Relaxed crystal structures

Bi (Im-3m), relaxed in r2SCAN:
{"group": "Im-3m", "cell": {"a": 3.96}, "sites": [["Bi", "2a", 0, 0, 0]]}

InBi (Pm-3m), relaxed in r2SCAN:
{"group": "Pm-3m", "cell": {"a": 3.876}, "sites": [["In", "1a", 0, 0, 0], ["Bi", "1b", 0.5, 0.5, 0.5]]}
